Relaxed structures: I-42d CuGaS2(110) on Fd-3m La2Zr2O7(110)

2 cells of CuGaS2(110) on 1 of La2Zr2O7(110), with [1-10] along [1-10]; the film is strained by +3.1% and +1.6% in the plane and −1.9% along its normal. The learned potential PET-MAD placed the film on the substrate, for up to three pairs of terminations. DFT then relaxed up to 6 Å on each side of the interface, with the rest of the substrate held and the rest of the film rigid, and the same atoms of each slab alone.

The interface (24 Cu, 24 Ga, 20 La, 70 O, 48 S and 20 Zr atoms), relaxed in r2SCAN+rVV10:
206
Lattice="7.6252 0 0 0 10.7837 0 0 0 56" pbc="T T F"
O 1.7 8.136 7.123
O 5.925 8.134 7.129
Zr 0 9.255 7.449
La 3.809 9.623 7.352
O 1.493 0.008 7.676
O 6.132 0.007 7.675
O 3.814 0.68 8.997
La 1.927 6.744 9.129
La 5.697 6.744 9.124
O 0 2.134 9.217
O 3.813 5.228 9.207
O 3.81 8.34 9.163
Zr 1.81 1.202 9.292
Zr 5.815 1.199 9.292
O 0 5.549 9.276
O 0.003 8.571 9.282
O 2.254 2.711 10.668
O 5.368 2.712 10.664
O 1.597 10.747 10.815
O 6.027 10.748 10.816
Zr 3.811 4.118 10.975
La 7.624 4.053 10.97
La 3.812 9.314 11.204
Zr 0 9.361 11.195
O 2.242 5.39 11.479
O 5.381 5.387 11.484
O 1.597 8.108 11.457
O 6.028 8.105 11.452
O 3.813 0 13.014
La 1.906 1.348 13.014
La 5.719 1.348 13.014
O 0 2.696 13.014
O 3.813 3.158 13.014
O 0 5.854 13.014
Zr 1.906 6.74 13.014
Zr 5.719 6.74 13.014
O 3.813 7.626 13.014
O 0 10.322 13.014
O 2.233 5.392 14.594
O 5.392 5.392 14.594
O 1.579 8.088 14.594
O 6.046 8.088 14.594
La 0 4.044 14.921
Zr 3.813 4.044 14.921
Zr 0 9.436 14.921
La 3.813 9.436 14.921
O 1.579 0 15.247
O 6.046 0 15.247
O 2.233 2.696 15.247
O 5.392 2.696 15.247
O 3.813 0.462 16.827
Zr 1.906 1.348 16.827
Zr 5.719 1.348 16.827
O 0 2.234 16.827
O 3.813 4.93 16.827
O 0 5.392 16.827
La 1.906 6.74 16.827
La 5.719 6.74 16.827
O 3.813 8.088 16.827
O 0 8.55 16.827
O 1.579 0 18.406
O 6.046 0 18.406
O 2.233 2.696 18.406
O 5.392 2.696 18.406
La 0 4.044 18.733
Zr 3.813 4.044 18.733
Zr 0 9.436 18.733
La 3.813 9.436 18.733
O 2.233 5.392 19.06
O 5.392 5.392 19.06
O 1.579 8.088 19.06
O 6.046 8.088 19.06
O 3.813 0 20.64
La 1.906 1.348 20.64
La 5.719 1.348 20.64
O 0 2.696 20.64
O 3.813 3.158 20.64
O 0 5.854 20.64
Zr 1.906 6.74 20.64
Zr 5.719 6.74 20.64
O 3.813 7.626 20.64
O 0 10.322 20.64
O 2.232 5.416 22.21
O 5.372 5.4 22.177
O 1.582 8.096 22.212
O 6.049 8.107 22.207
La 3.822 9.286 22.447
Zr 0.003 9.366 22.51
Zr 3.809 4.111 22.643
La 7.612 4.083 22.64
O 1.636 10.758 22.826
O 5.997 10.76 22.839
O 2.217 2.728 22.902
O 5.409 2.735 22.901
Zr 1.822 1.255 24.329
Zr 5.805 1.281 24.316
O 3.809 5.167 24.426
O 7.617 5.544 24.387
O 0.003 2.173 24.468
La 1.941 6.672 24.503
O 3.789 8.252 24.488
O 0.028 8.57 24.451
La 5.671 6.68 24.64
O 3.817 0.914 24.737
O 1.549 10.66 25.788
O 6.08 10.741 25.834
Zr 7.574 9.38 26.271
La 3.859 9.7 26.289
O 5.902 8.193 26.591
O 1.643 8.151 26.812
S 3.775 5.952 28.132
Ga 1.898 7.121 28.34
S 0.074 0.542 28.405
S 7.566 5.913 28.365
Cu 5.65 7.247 28.401
S 3.867 0.673 28.671
Cu 1.865 1.625 29.022
Ga 5.908 1.517 29.196
Cu 3.794 4.82 30.092
Ga 0.023 4.691 30.234
S 1.857 8.614 30.213
S 5.698 8.652 30.23
S 1.948 3.404 30.324
S 5.689 3.433 30.295
Cu 7.6 9.97 30.265
Ga 3.746 9.869 30.394
Cu 5.717 1.915 32.041
S 0.017 0.604 32.119
Ga 1.921 1.938 32.115
S 0.01 5.997 32.131
S 3.832 5.988 32.094
Cu 1.923 7.287 32.095
Ga 5.734 7.299 32.103
S 3.811 0.586 32.153
S 5.723 3.284 33.949
S 1.91 8.676 33.949
S 1.916 3.289 33.958
Cu 0.005 4.594 33.954
Ga 3.821 4.608 33.955
S 5.729 8.681 33.958
Ga 0.008 10 33.955
Cu 3.818 9.986 33.954
S 0.004 0.59 35.801
S 3.822 0.591 35.791
Cu 1.912 1.898 35.791
Ga 5.726 1.912 35.797
S 0.01 5.983 35.791
S 3.817 5.982 35.801
Ga 1.914 7.304 35.797
Cu 5.724 7.29 35.791
S 1.91 3.284 37.63
S 5.729 3.289 37.639
Ga 0.008 4.608 37.636
Cu 3.818 4.594 37.635
S 1.916 8.681 37.639
S 5.723 8.676 37.63
Cu 0.005 9.986 37.635
Ga 3.821 10 37.636
S 0.01 0.591 39.472
S 3.817 0.59 39.482
Ga 1.914 1.912 39.477
Cu 5.724 1.898 39.472
S 0.004 5.982 39.482
S 3.822 5.983 39.472
Cu 1.912 7.29 39.472
Ga 5.726 7.304 39.477
S 1.916 3.289 41.32
S 5.723 3.284 41.311
Cu 0.005 4.594 41.316
Ga 3.821 4.608 41.317
S 1.91 8.676 41.311
S 5.729 8.681 41.32
Ga 0.008 10 41.317
Cu 3.818 9.986 41.316
S 0.004 0.59 43.163
S 3.822 0.591 43.153
Cu 1.912 1.898 43.153
Ga 5.726 1.912 43.158
S 0.01 5.983 43.153
S 3.817 5.982 43.163
Ga 1.914 7.304 43.158
Cu 5.724 7.29 43.153
S 1.905 3.274 44.981
S 5.735 3.309 44.997
Ga 0.027 4.622 45.002
Cu 3.804 4.59 45.035
S 1.923 8.701 44.997
S 5.718 8.666 44.981
Ga 3.839 10.014 45.002
Cu 7.617 9.982 45.035
S 3.835 0.644 46.82
S 7.557 0.642 46.849
Ga 1.874 1.876 46.836
S 0.023 6.035 46.82
S 3.745 6.034 46.849
Ga 5.686 7.268 46.836
Cu 5.67 2.125 46.979
Cu 1.857 7.517 46.979
Ga 3.938 4.182 48.134
Ga 0.126 9.573 48.134
Cu 7.574 4.235 48.154
Cu 3.761 9.627 48.154
S 1.939 3.25 48.646
S 5.752 8.642 48.646
S 5.736 3.273 48.943
S 1.923 8.665 48.943

The strained slab of I-42d CuGaS2(110) alone (24 Cu, 24 Ga and 48 S atoms), relaxed in r2SCAN+rVV10:
96
Lattice="7.6252 0 0 0 10.7837 0 0 0 34.56" pbc="T T F"
S 0.02 0.556 6.902
S 3.833 5.948 6.903
S 3.834 0.546 7.17
S 0.022 5.938 7.169
Cu 1.848 1.53 7.656
Ga 5.839 1.475 7.695
Ga 2.027 6.867 7.695
Cu 5.661 6.922 7.656
Cu 3.754 4.768 8.85
Cu 7.567 10.161 8.85
S 1.922 3.316 9.012
S 5.652 3.327 8.988
Ga 7.596 4.566 8.986
S 1.839 8.719 8.988
S 5.734 8.708 9.011
Ga 3.783 9.958 8.987
S 0.014 0.593 10.836
Ga 1.927 1.905 10.84
Cu 5.704 1.886 10.8
S 3.827 5.984 10.836
Cu 1.891 7.278 10.8
Ga 5.74 7.296 10.839
S 3.809 0.56 10.852
S 7.622 5.952 10.852
S 1.913 3.271 12.684
S 5.72 3.267 12.674
Cu 0.002 4.576 12.68
Ga 3.818 4.591 12.68
S 1.907 8.659 12.674
S 5.725 8.663 12.684
Ga 0.005 9.983 12.68
Cu 3.815 9.968 12.68
S 0.001 0.573 14.527
S 3.819 0.574 14.517
Cu 1.908 1.881 14.516
Ga 5.723 1.895 14.522
S 0.007 5.966 14.517
S 3.813 5.964 14.527
Ga 1.91 7.287 14.522
Cu 5.721 7.273 14.516
S 1.907 3.267 16.355
S 5.725 3.271 16.365
Ga 0.005 4.591 16.361
Cu 3.815 4.576 16.36
S 1.913 8.663 16.365
S 5.72 8.659 16.355
Cu 0.002 9.968 16.36
Ga 3.818 9.983 16.361
S 0.007 0.574 18.198
S 3.813 0.573 18.208
Ga 1.91 1.895 18.203
Cu 5.721 1.881 18.197
S 0.001 5.964 18.208
S 3.819 5.966 18.198
Cu 1.908 7.273 18.197
Ga 5.723 7.287 18.203
S 1.913 3.271 20.046
S 5.72 3.267 20.036
Cu 0.002 4.576 20.041
Ga 3.818 4.591 20.042
S 1.907 8.659 20.036
S 5.725 8.663 20.046
Ga 0.005 9.983 20.042
Cu 3.815 9.968 20.041
S 0.001 0.573 21.888
S 3.819 0.574 21.878
Cu 1.908 1.881 21.878
Ga 5.723 1.895 21.884
S 0.007 5.966 21.878
S 3.813 5.964 21.888
Ga 1.91 7.287 21.884
Cu 5.721 7.273 21.878
S 1.902 3.257 23.706
S 5.732 3.292 23.723
Ga 0.023 4.605 23.727
S 5.714 8.649 23.706
S 1.919 8.684 23.723
Ga 3.836 9.997 23.727
Cu 3.801 4.572 23.761
Cu 7.613 9.964 23.761
S 3.832 0.626 25.546
S 0.019 6.018 25.546
S 7.554 0.625 25.575
Ga 1.87 1.859 25.561
S 3.741 6.017 25.575
Ga 5.683 7.251 25.561
Cu 5.667 2.108 25.705
Cu 1.854 7.5 25.705
Ga 3.935 4.164 26.859
Cu 7.57 4.218 26.879
Ga 0.122 9.556 26.859
Cu 3.758 9.609 26.879
S 1.936 3.233 27.371
S 5.749 8.625 27.371
S 5.732 3.256 27.669
S 1.92 8.648 27.669
